Relaxed structures from a DFT study of interstitial Cr in ScAl7N8 (Cm)

They can include metastable forms and reference structures, such as a clean host or a free molecule. Learned potentials proposed many of the starting structures, and made any amorphous part.

A periodic cell (Al28CrN32Sc4, charge -1, net moment 3 μB), relaxed in HSE06:
65
Lattice="-5.0116 6.3218 5.4805 5.0116 6.3218 -5.4805 -5.0257 6.3218 -5.484" pbc="T T T"
Al -0.003 11.052 -8.1
N -0.652 9.483 -7.378
Al -2.514 9.489 -7.318
Al -2.456 12.645 -7.308
N -0.562 12.649 -7.269
Sc 0.05 9.274 -5.476
N -3.067 9.518 -5.486
N -2.913 12.64 -5.475
N -3.089 15.748 -5.498
Al -4.991 15.789 -5.464
N -2.855 6.306 -5.424
Al -4.974 9.494 -5.434
N 2.135 9.45 -5.44
Sc -4.98 12.639 -5.397
Al -0.877 6.247 -4.989
Al -2.386 11.053 -4.588
N -0.505 11.078 -4.574
Al -2.382 14.232 -4.589
Al 2.696 7.908 -4.525
N -5.578 10.951 -4.492
N -5.589 14.337 -4.518
N -5.427 8.015 -4.417
Al -2.692 8.006 -4.418
N -5.422 17.271 -4.429
N -0.858 7.933 -4.243
N -2.98 11.04 -2.775
Al 0.106 11.02 -2.811
N -2.992 14.242 -2.768
Al -4.981 14.295 -2.769
N 1.943 4.761 -2.749
N 1.949 7.88 -2.747
Al -4.963 11.025 -2.724
N -3.153 4.718 -2.551
Al 0.02 4.726 -2.627
Al -4.994 7.922 -2.622
N -3.121 7.919 -2.58
Al 0.028 7.896 -2.648
N -0.363 12.64 -2.071
N -5.656 12.671 -2.101
Al -2.184 12.633 -2.035
N -5.649 9.486 -1.89
Al -7.503 12.646 -1.895
Al -2.402 3.137 -1.786
N -0.494 3.111 -1.759
Al -2.493 6.317 -1.766
N -0.59 6.316 -1.84
Al -7.513 9.472 -1.836
Al -2.401 9.503 -1.793
N -0.494 9.517 -1.793
Cr -4.137 12.704 -0.872
N -2.317 12.651 -0.062
Al -4.95 6.325 0.037
N -2.865 9.51 0.031
Sc -4.952 9.737 0.011
Sc -0.094 12.648 -0.018
N -2.999 6.32 0.07
N -5.514 7.889 0.908
Al -2.435 7.931 0.948
Al -2.336 11.065 0.94
Al -2.427 4.709 0.955
Al -7.774 10.926 1.084
N -5.948 10.943 1.309
N -3.039 4.71 2.747
Al -4.911 7.943 2.672
N -3.045 7.933 2.741

A periodic cell (Al28CrN32Sc4, charge -2, net moment 2 μB), relaxed in HSE06:
65
Lattice="-5.0116 6.3218 5.4805 5.0116 6.3218 -5.4805 -5.0257 6.3218 -5.484" pbc="T T T"
Al -0.005 11.053 -8.093
N -0.667 9.502 -7.375
Al -2.515 9.496 -7.318
Al -2.465 12.641 -7.302
N -0.572 12.642 -7.258
Al -2.515 15.787 -7.318
Sc 0.059 9.157 -5.487
N -3.076 9.506 -5.485
N -2.913 12.641 -5.468
N -3.076 15.776 -5.485
N -2.854 6.32 -5.447
Al -4.983 9.471 -5.439
N 2.15 9.458 -5.445
Al -4.983 15.812 -5.439
Sc -4.979 12.642 -5.329
Al -0.786 6.319 -5.018
Al 2.657 7.888 -4.559
Al -2.375 11.039 -4.592
N -0.504 11.067 -4.576
Al -2.375 14.244 -4.592
N -5.577 10.918 -4.501
N -5.577 14.365 -4.501
N -5.439 7.994 -4.415
Al -2.711 7.987 -4.401
N -5.439 17.29 -4.415
N -0.908 7.951 -4.155
N -2.973 11.042 -2.778
Al 0.109 11.011 -2.827
N -2.973 14.24 -2.777
N 1.933 4.768 -2.749
N 1.933 7.871 -2.749
Al -4.987 10.986 -2.723
Al -4.987 14.297 -2.723
N -3.151 4.723 -2.556
Al 0.014 4.742 -2.603
Al -5.016 7.908 -2.613
N -3.151 7.916 -2.556
Al 0.014 7.897 -2.604
N -5.675 12.642 -2.219
Al -2.149 12.641 -2.073
N -0.338 12.641 -2.088
N -5.678 9.459 -1.894
Al -7.496 12.641 -1.908
Al -2.404 3.135 -1.784
N -0.49 3.107 -1.766
Al -2.492 6.319 -1.75
N -0.586 6.32 -1.777
Al -2.403 9.504 -1.785
N -0.491 9.532 -1.767
Cr -4.112 12.643 -0.985
N -2.309 12.642 -0.109
N -2.862 9.503 0.035
Sc -4.952 9.804 -0.006
Sc -0.096 12.642 -0.027
Al -4.954 6.32 0.053
N -2.996 6.32 0.085
N -5.516 7.894 0.905
Al -2.356 11.074 0.921
Al -2.425 4.699 0.954
Al -2.425 7.941 0.954
Al -7.723 10.974 1.079
N -5.921 11.01 1.326
N -3.043 4.698 2.741
Al -4.903 7.95 2.654
N -3.043 7.941 2.741

A periodic cell (Al28CrN32Sc4), relaxed in DD-RSH-CAM:
65
Lattice="-5.0116 6.3218 5.4805 5.0116 6.3218 -5.4805 -5.0257 6.3218 -5.484" pbc="T T T"
Al 0.008 11.046 -8.19
N -0.632 9.489 -7.412
Al -2.578 15.659 -7.396
Al -2.51 9.504 -7.328
Al -2.431 12.616 -7.305
N -0.523 12.633 -7.296
N -3.013 9.47 -5.467
Sc 0.006 9.457 -5.482
N 2.077 9.467 -5.454
Sc -5.001 12.632 -5.46
N -2.938 12.634 -5.483
Al -4.975 15.811 -5.469
N -3.013 15.811 -5.474
Al -4.971 9.47 -5.435
Al 2.57 7.885 -4.553
N -0.563 7.778 -4.511
Al -2.433 7.868 -4.544
N -5.583 7.959 -4.507
N -5.569 10.958 -4.479
Al -2.442 11.071 -4.54
N -0.554 11.137 -4.498
Al -2.434 14.214 -4.55
N -5.565 14.326 -4.512
N -5.555 17.306 -4.492
Al 0.015 7.835 -2.753
N 1.912 7.804 -2.765
Al -4.964 14.271 -2.751
Al 0.032 4.75 -2.722
N 1.952 4.751 -2.734
Al -4.98 7.9 -2.738
N -3.055 7.903 -2.726
Al -4.957 11.024 -2.698
N -3.05 11.041 -2.733
Al 0.066 11.083 -2.743
N -3.049 14.247 -2.727
N -3.109 4.721 -2.632
N -5.687 9.398 -1.959
N -0.62 6.306 -1.902
N -0.47 9.471 -1.85
Al -2.489 12.637 -1.855
N -0.596 12.642 -1.944
N -5.569 12.742 -1.894
Al -7.501 12.802 -1.926
Al -2.419 3.148 -1.788
N -0.516 3.158 -1.795
Al -2.499 6.324 -1.805
Al -2.391 9.482 -1.845
Cr -6.53 11.065 -0.91
Al -4.972 6.321 0.039
N -3.005 6.327 0.04
Sc -4.921 9.489 -0.021
N -2.853 9.492 -0.025
Sc -9.991 12.636 -0.023
N -7.925 12.619 -0.026
Al -4.948 12.592 0.008
N -3.005 12.626 -0.001
Al -2.418 7.937 0.922
Al -2.418 11.049 0.937
Al -2.421 4.716 0.957
N -5.586 7.811 0.972
Al -7.534 11.057 1.105
N -5.642 11.121 1.053
Al -5.012 7.906 2.725
N -3.11 7.972 2.7
N -3.021 4.762 2.773

A periodic cell (Al28CrN32Sc4, charge -1, net moment 3 μB), relaxed in DD-RSH-CAM:
65
Lattice="-5.0116 6.3218 5.4805 5.0116 6.3218 -5.4805 -5.0257 6.3218 -5.484" pbc="T T T"
Al -0.015 11.067 -8.102
N -0.689 9.525 -7.397
Al -2.525 9.504 -7.321
Al -2.457 12.648 -7.307
N -0.564 12.665 -7.266
Sc 4.929 6.339 -5.494
Sc 0.056 9.237 -5.514
N -3.057 9.507 -5.475
N -2.914 12.637 -5.478
N -3.093 15.744 -5.495
Al -4.995 15.795 -5.464
N -2.85 6.289 -5.423
Al -4.965 9.485 -5.43
N 2.148 9.464 -5.433
Sc -4.982 12.661 -5.384
Al -0.885 6.186 -4.959
Al -2.384 11.053 -4.588
N -0.515 11.084 -4.563
Al -2.384 14.223 -4.589
Al 2.703 7.929 -4.529
N -5.573 10.95 -4.519
N -5.594 14.361 -4.506
N -5.427 8.02 -4.403
Al -2.663 7.989 -4.416
N -5.424 17.286 -4.435
N -0.834 7.882 -4.256
N 1.926 4.773 -2.753
Al -4.991 11.02 -2.769
Al 0.123 11.011 -2.823
N -2.995 11.061 -2.762
N -2.968 14.21 -2.77
Al 0.027 7.888 -2.654
N 1.953 7.883 -2.747
Al -5.006 14.314 -2.731
Al 0.006 4.722 -2.607
Al -4.987 7.935 -2.614
N -3.117 7.924 -2.581
N -3.173 4.707 -2.536
N -5.669 12.649 -2.145
Al -2.128 12.629 -2.064
N -0.328 12.63 -2.069
N -5.638 9.508 -1.879
Al -7.501 12.639 -1.905
Al -2.398 3.121 -1.774
Al -2.498 6.314 -1.763
N -0.595 6.317 -1.829
Al -7.51 9.473 -1.836
Al -2.405 9.508 -1.791
N -0.499 9.514 -1.8
N -0.479 3.094 -1.748
Cr -4.132 12.743 -0.913
N -2.319 12.67 -0.084
Al -4.952 6.319 0.044
N -2.883 9.538 0.029
Sc -4.973 9.725 0.041
N -2.999 6.331 0.072
Al -2.422 4.714 0.945
N -5.513 7.884 0.911
Al -2.435 7.951 0.948
Al -2.333 11.082 0.939
Al -7.785 10.913 1.103
N -5.982 10.896 1.353
N -3.031 4.701 2.737
Al -4.9 7.937 2.671
N -3.043 7.94 2.741

A periodic cell (Al28CrN32Sc4, charge -2, net moment 2 μB), relaxed in DD-RSH-CAM:
65
Lattice="-5.0116 6.3218 5.4805 5.0116 6.3218 -5.4805 -5.0257 6.3218 -5.484" pbc="T T T"
Al -0.007 11.051 -8.099
N -0.685 9.514 -7.382
Al -2.524 9.5 -7.322
Al -2.464 12.641 -7.31
N -0.57 12.642 -7.267
Al -2.524 15.783 -7.322
Sc 0.063 9.18 -5.499
N -3.083 9.518 -5.487
N -2.914 12.641 -5.483
N -3.083 15.764 -5.487
N -2.85 6.319 -5.423
Al -4.986 9.482 -5.435
N 2.161 9.461 -5.437
Sc -4.98 12.642 -5.354
Al -4.986 15.802 -5.436
Al -0.805 6.319 -4.972
Al 2.67 7.893 -4.556
Al -2.371 11.048 -4.598
N -0.5 11.074 -4.577
Al -2.371 14.234 -4.597
N -5.57 10.931 -4.492
N -5.57 14.352 -4.492
N -5.437 8 -4.418
Al -2.719 8.008 -4.398
N -5.436 17.284 -4.419
N -0.921 7.976 -4.167
N 1.928 4.77 -2.756
N 1.928 7.869 -2.755
Al 0.112 11.013 -2.827
N -2.957 11.058 -2.786
N -2.957 14.223 -2.786
Al -4.987 10.988 -2.705
Al -4.988 14.296 -2.706
N -3.156 4.714 -2.553
Al 0.007 4.738 -2.62
Al -5.018 7.911 -2.618
N -3.155 7.924 -2.554
Al 0.008 7.901 -2.62
N -5.682 12.642 -2.177
Al -2.128 12.64 -2.087
N -0.324 12.641 -2.082
N -5.695 9.448 -1.901
Al -7.496 12.641 -1.898
Al -2.405 3.122 -1.781
N -0.491 3.11 -1.765
Al -2.501 6.319 -1.752
N -0.599 6.32 -1.805
Al -2.405 9.517 -1.782
N -0.491 9.529 -1.766
Cr -4.11 12.643 -0.96
N -2.3 12.642 -0.11
Al -4.953 6.32 0.05
N -2.851 9.5 0.043
Sc -4.949 9.781 -0.018
Sc -0.09 12.642 -0.025
N -2.994 6.32 0.082
N -5.512 7.887 0.903
Al -2.342 11.069 0.924
Al -2.416 4.702 0.961
Al -2.416 7.937 0.961
Al -7.731 10.953 1.083
N -5.933 10.985 1.313
N -3.045 4.699 2.743
Al -4.901 7.947 2.654
N -3.046 7.94 2.743

A periodic cell (Al28CrN32Sc4, charge +3, net moment 3 μB), relaxed in DD-RSH-CAM:
65
Lattice="-5.0116 6.3218 5.4805 5.0116 6.3218 -5.4805 -5.0257 6.3218 -5.484" pbc="T T T"
Al 0.196 11.122 -8.194
N -0.698 9.516 -7.508
Al -2.413 12.646 -7.338
N -0.503 12.636 -7.327
Al -2.687 9.463 -7.113
N 1.865 6.444 -5.556
Al -0.102 6.463 -5.552
Al -4.785 15.806 -5.567
Sc -0.002 9.498 -5.53
N 2.066 9.476 -5.514
N -2.952 12.627 -5.507
Al -0.011 12.577 -5.481
Sc -5.018 12.689 -5.467
N -2.858 15.787 -5.508
Sc -5.016 18.911 -5.474
Al -5.045 9.471 -5.409
N -3.102 9.48 -5.361
Al 2.55 7.922 -4.564
Al -2.409 14.162 -4.555
N -5.606 7.944 -4.515
Al -2.485 7.896 -4.487
N -0.62 7.878 -4.505
N -5.601 11.008 -4.522
Al -2.478 11.079 -4.501
N -0.603 11.112 -4.51
N -5.69 14.418 -4.508
N -5.402 17.195 -4.47
N 1.971 4.693 -2.767
Al -4.968 7.914 -2.765
Al 0.049 7.89 -2.762
N 1.949 7.869 -2.758
Al -4.971 11.046 -2.764
Al 0.036 11.082 -2.759
N -3.06 14.243 -2.771
N -2.941 4.725 -2.749
Al -0.014 4.746 -2.659
N -3.06 7.919 -2.678
N -3.067 11.057 -2.694
Al -4.936 14.206 -2.745
N -5.62 9.48 -2.007
Al -2.457 6.324 -1.86
N -0.579 6.332 -1.919
Al -7.488 9.476 -1.934
Al -7.457 12.636 -1.865
N -0.597 12.64 -1.923
N -5.565 12.662 -1.893
Al -2.489 12.656 -1.863
Al -2.392 3.138 -1.833
N -0.479 3.138 -1.813
Al -2.401 9.503 -1.805
N -0.482 9.481 -1.824
N -3.072 6.22 -0.053
Sc -5.146 9.397 -0.075
N -7.909 12.645 -0.012
N -2.982 9.507 0.086
Al -2.657 7.728 0.832
Al -3.318 11.23 0.841
Al -2.453 4.691 0.921
Al -7.403 11.09 0.913
N -5.363 11.183 0.947
N -5.541 7.752 0.982
Cr -1.653 9.655 1.721
N -3.07 4.761 2.723
Al -4.979 7.869 2.747
N -3.028 7.957 2.704

A periodic cell (Al28CrN32Sc4, charge +1, atomic moments summing to 0.8 μB), relaxed in r2SCAN:
65
Lattice="-5.0116 6.3218 5.4805 5.0116 6.3218 -5.4805 -5.0257 6.3218 -5.484" pbc="T T T"
Al 0.038 11.05 -8.237
Al -2.5 9.51 -7.366
N -0.616 9.496 -7.435
Al -2.427 12.645 -7.334
N -0.495 12.645 -7.319
N -2.918 6.323 -5.471
Sc 0.022 9.477 -5.496
N 2.095 9.49 -5.498
N -3.096 9.587 -5.543
Sc -4.996 12.645 -5.501
N -2.921 12.645 -5.512
N -3.096 15.704 -5.543
Al -0.027 12.645 -5.435
Al -2.581 8.078 -4.667
Al 2.571 7.914 -4.568
Al -2.464 11.102 -4.552
Al -2.464 14.188 -4.552
N -0.614 7.822 -4.523
N -5.575 8 -4.52
N -5.618 10.99 -4.502
N -0.592 11.139 -4.5
N -5.618 14.301 -4.502
N -5.575 17.29 -4.52
Cr -1.681 6.323 -3.659
N -3.041 4.741 -2.756
N 1.952 4.768 -2.765
Al -4.974 7.919 -2.757
N -3.041 7.906 -2.756
N 1.952 7.878 -2.765
Al -4.983 11.043 -2.754
Al -4.983 14.247 -2.754
Al 0.06 4.714 -2.726
Al 0.06 7.932 -2.726
N -3.078 11.052 -2.747
Al 0.036 11.084 -2.746
N -3.078 14.239 -2.747
N -5.627 9.473 -1.955
N -0.617 12.645 -1.956
N -0.645 6.323 -1.924
Al -7.512 9.459 -1.885
N -5.531 12.645 -1.855
Al -2.497 12.645 -1.872
Al -2.428 3.155 -1.849
N -0.526 3.153 -1.845
Al -2.428 9.492 -1.849
N -0.526 9.493 -1.845
Al -7.438 12.645 -1.842
Al -2.632 6.324 -1.646
Al -4.94 12.645 -0.053
Al -0.019 3.194 -0.003
Sc -4.989 9.491 -0.016
N -2.916 9.478 -0.018
Al -0.019 9.452 -0.003
N -3.014 12.645 -0.014
N -3.094 6.324 0.115
Al -7.592 10.891 0.814
Al -2.44 11.055 0.912
Al -2.464 4.722 0.969
N -5.603 7.83 0.98
Al -2.464 7.925 0.969
N -5.626 11.147 0.957
Al -4.976 7.885 2.734
N -3.068 4.747 2.77
N -3.068 7.9 2.77
Sc -4.993 6.323 5.452
